Relaxed surfaces of MnF2 (P42/mnm)

Miller indices refer to the conventional cell with roughly a = 4.9 Å, c = 3.3 Å. A slab's termination, or an adsorbate's site, needn't be the most stable one. Unless it was free, the lattice is the bulk crystal's, which may come from another functional.

A (110) slab (16 F and 8 Mn atoms), relaxed in r2SCAN+U:
24
Lattice="3.319 0 0 0 6.9118 0 0 0 27.3425" pbc="T T F"
F 0 0 7.128
Mn 1.659 0 8.286
F 1.659 2.18 8.431
F 1.659 4.732 8.431
Mn 0 3.456 8.647
F 0 0 9.762
F 0 3.456 10.693
Mn 0 0 11.824
F 1.659 1.362 11.928
F 1.659 5.55 11.928
Mn 1.659 3.456 12.08
F 0 3.456 13.394
F 0 0 13.948
Mn 1.659 0 15.262
F 1.659 2.094 15.415
F 1.659 4.818 15.415
Mn 0 3.456 15.519
F 0 0 16.65
F 0 3.456 17.581
Mn 0 0 18.695
F 1.659 1.276 18.912
F 1.659 5.636 18.912
Mn 1.659 3.456 19.057
F 0 3.456 20.214

A (100) slab (12 F and 6 Mn atoms), relaxed in r2SCAN+U:
18
Lattice="3.319 0 0 0 4.8874 0 0 0 28.404" pbc="T T F"
F 1.659 4.153 7.137
Mn 0 4.806 8.092
F 1.659 1.021 8.987
F 0 3.408 9.635
Mn 1.659 2.406 10.549
F 0 1.431 11.48
F 1.659 3.877 12.05
Mn 0 4.848 12.983
F 1.659 0.928 13.923
F 0 3.372 14.481
Mn 1.659 2.404 15.42
F 0 1.435 16.355
F 1.659 3.876 16.923
Mn 0 4.85 17.855
F 1.659 0.963 18.771
F 0 3.464 19.415
Mn 1.659 2.363 20.311
F 0 1.714 21.269

A (101) slab (16 F and 8 Mn atoms), relaxed in r2SCAN+U:
24
Lattice="4.8874 0 0 0 5.9078 0 0 0 24.1924" pbc="T T F"
F 3.917 0.148 7.292
F 3.414 3.103 7.293
Mn 4.765 1.803 8.055
Mn 2.566 4.757 8.055
F 1.5 0.623 8.757
F 0.943 3.577 8.758
F 3.977 1.975 9.998
F 3.354 4.929 9.998
Mn 2.397 0.792 10.719
Mn 0.046 3.746 10.719
F 1.557 2.558 11.536
F 0.886 5.511 11.536
F 3.33 0.858 12.656
F 4.001 3.811 12.657
Mn 2.49 2.623 13.474
Mn 4.841 5.577 13.473
F 0.91 1.44 14.195
F 1.533 4.394 14.195
F 3.387 2.792 15.435
F 3.944 5.746 15.435
Mn 0.122 1.612 16.138
Mn 2.321 4.566 16.138
F 1.474 0.312 16.9
F 0.97 3.267 16.9

A (210) slab (20 F and 10 Mn atoms), relaxed in r2SCAN+U with the first 12 atoms held:
30
Lattice="3.319 0 0 0 10.9286 0 0 0 25.82" pbc="T T F"
F 1.659 7.465 11.271
F 0 1.519 11.511
Mn 0 8.743 11.697
F 0 5.038 11.882
F 1.659 10.021 12.123
Mn 1.659 1.093 12.79
F 1.659 3.093 13.456
F 0 8.076 13.697
Mn 0 4.371 13.883
F 0 0.667 14.068
F 1.659 5.65 14.309
Mn 1.659 7.65 14.975
F 0 9.917 7.226
Mn 1.659 9.861 8.371
F 1.659 1 8.921
F 0 5.801 9.356
Mn 0 2.18 9.573
F 0 9.501 9.729
F 1.659 3.39 9.814
Mn 1.659 5.499 10.518
F 1.659 9.666 15.72
F 0 3.631 15.828
Mn 0 0.04 16.036
F 0 7.314 16.253
F 1.659 1.146 16.569
Mn 1.659 3.27 17.259
F 1.659 5.318 17.829
Mn 0 6.629 18.238
F 0 2.823 18.337
F 1.659 7.651 18.824
